Relaxed surfaces of Ag2SnHgSe2Te2 (C2)

Miller indices refer to the conventional cell with roughly a = 8.9 Å, b = 12.1 Å, c = 6.3 Å, beta = 135.0°. A slab's termination, or an adsorbate's site, needn't be the most stable one. Unless it was free, the lattice is the bulk crystal's, which may come from another functional.

A (110) slab (12 Ag, 6 Hg, 12 Se, 6 Sn and 12 Te atoms), relaxed in r2SCAN+rVV10 with the first 22 atoms held:
48
Lattice="6.3687 0 0 0.0594 13.7625 0 0 0 31.0454" pbc="T T F"
Se 1.724 0.873 11.95
Se 4.938 7.755 11.95
Ag 0.059 2.81 12.748
Ag 3.273 9.691 12.748
Te 1.733 4.953 13.285
Te 4.947 11.834 13.285
Hg 3.244 0.154 14.094
Hg 0.089 7.035 14.094
Se 4.763 2.308 14.782
Se 1.609 9.189 14.782
Sn 3.273 4.288 15.486
Sn 0.119 11.169 15.486
Te 4.814 6.456 16.252
Te 1.659 13.337 16.252
Ag 0.089 1.867 16.713
Ag 3.303 8.748 16.713
Se 1.784 3.684 17.499
Se 4.998 10.566 17.499
Ag 0.119 5.621 18.297
Ag 3.333 12.502 18.297
Te 4.947 0.883 18.834
Te 1.793 7.764 18.834
Te 5.205 8.902 7.531
Te 1.859 2.272 7.681
Ag 0.021 0.581 8.492
Hg 3.323 10.027 8.975
Se 1.708 6.535 9.076
Hg 0.483 4.211 9.16
Se 4.459 13.057 9.238
Sn 0.042 8.277 9.93
Sn 3.247 1.453 9.961
Te 4.71 3.704 10.761
Te 1.452 10.559 10.767
Ag 6.303 13.015 11.125
Ag 3.146 6.033 11.178
Hg 3.185 2.766 19.842
Hg 6.338 9.579 19.836
Se 4.624 5.064 20.067
Se 1.569 11.854 20.15
Sn 0.143 0.089 21.011
Sn 3.245 7.015 21.112
Ag 0.216 5.337 21.565
Ag 3.627 11.592 21.612
Te 1.37 2.437 21.903
Te 4.803 9.114 22.03
Ag 3.33 0.765 22.514
Se 5.291 13.016 23.033
Se 2.006 6.14 23.061

A (110) slab (6 Ag, 3 Hg, 6 Se, 3 Sn and 6 Te atoms), relaxed in r2SCAN+rVV10 with the first 11 atoms held:
24
Lattice="6.3687 0 0 -3.1546 6.8813 0 0 0 30.5088" pbc="T T F"
Se 1.724 0.873 11.414
Ag 0.059 2.81 12.212
Te 1.733 4.953 12.748
Hg 3.244 0.154 13.557
Se 4.763 2.308 14.245
Sn 3.273 4.288 14.949
Te -1.555 6.456 15.715
Ag 0.089 1.867 16.176
Se 1.784 3.684 16.962
Ag 0.119 5.621 17.76
Te 4.947 0.883 18.297
Te 1.633 2.056 7.226
Hg 0.495 4.125 8.588
Se 1.622 6.494 8.561
Sn 3.198 1.458 9.35
Te 4.678 3.664 10.237
Ag 3.178 6.011 10.556
Hg 3.122 2.787 19.103
Se -1.615 5.024 19.713
Sn 0.139 0.156 20.473
Ag 0.398 5.151 21.204
Te 1.468 2.461 21.354
Ag 3.499 1.008 22.166
Se 2.188 6.28 22.624

A (11-1) slab (6 Ag, 3 Hg, 6 Se, 3 Sn and 6 Te atoms), relaxed in r2SCAN+rVV10 with the first 11 atoms held:
24
Lattice="6.2202 0 0 3.0797 6.9151 0 0 0 30.4974" pbc="T T F"
Hg 6.251 1.178 11.398
Se 4.712 5.971 11.991
Ag 3.141 3.984 12.853
Te 4.604 1.738 13.558
Ag 6.251 6.321 14.066
Se 7.79 4.424 14.974
Sn 6.281 2.445 15.642
Te 1.738 0.334 16.264
Hg 3.171 5.161 17.051
Se 4.773 3.038 17.644
Ag 3.201 1.051 18.506
Te 5.195 4.776 7.418
Ag 3.11 6.116 8.285
Ag 3.555 3.137 8.775
Se 4.503 0.632 9.343
Sn 6.164 5.457 9.934
Te 1.63 3.349 10.629
Te 7.73 5.704 19.174
Ag 5.934 3.696 19.969
Se 1.393 1.658 20.338
Sn 3.138 6.537 21.282
Hg 3.47 2.187 21.84
Te 4.781 4.559 22.28
Se 4.714 0.286 23.106

A (010) slab (6 Ag, 3 Hg, 6 Se, 3 Sn and 6 Te atoms), relaxed in r2SCAN+rVV10 with the first 14 atoms held:
24
Lattice="6.2202 0 0 -0.0608 6.3684 0 0 0 32.4708" pbc="T T F"
Se 1.509 1.504 11.728
Se 4.651 4.864 11.728
Ag -0.03 3.184 12.994
Hg 3.11 0 13.338
Te 4.757 1.66 14.83
Te 1.402 4.708 14.83
Sn 3.08 3.184 16.418
Ag 0 0 16.499
Se 1.571 1.68 17.866
Se 4.588 4.689 17.866
Ag 3.11 0 19.132
Hg -0.03 3.184 19.477
Te 4.543 1.524 20.969
Te 1.617 4.844 20.969
Hg -0.03 3.184 8.45
Te 4.368 1.292 8.573
Te 1.792 5.076 8.573
Sn 0 0 10.318
Ag 3.08 3.184 10.298
Sn 0 0 22.618
Ag 3.08 3.184 22.771
Ag -0.03 3.184 24.01
Se 1.607 1.333 24.07
Se 4.552 5.035 24.07

A (130) slab (6 Ag, 3 Hg, 6 Se, 3 Sn and 6 Te atoms), relaxed in r2SCAN+rVV10 with the first 10 atoms held:
24
Lattice="6.3687 0 0 -3.0952 11.1681 0 0 0 24.2438" pbc="T T F"
Te 1.599 4.128 10.206
Sn 0.059 1.866 10.619
Se -1.546 10.966 10.992
Hg 3.303 8.755 11.465
Te -1.421 6.546 11.797
Ag 3.273 4.42 12.396
Se 4.938 2.342 12.666
Ag 3.244 0.374 12.887
Te 1.659 9.324 13.625
Sn 0.119 7.063 14.037
Se -1.596 5.865 7.355
Te 5.101 1.385 8.235
Sn -2.124 8.277 8.163
Hg 3.73 3.774 8.52
Se 1.805 8.273 9.238
Ag 0.013 6.305 9.378
Ag 0.57 10.602 9.505
Se 1.49 4.925 14.311
Hg 0.053 2.561 15.081
Ag 3.467 8.34 15.231
Te 2.291 0.997 15.484
Ag 3.7 5.287 15.581
Se -1.024 7.177 16.303
Te 4.119 2.766 16.634
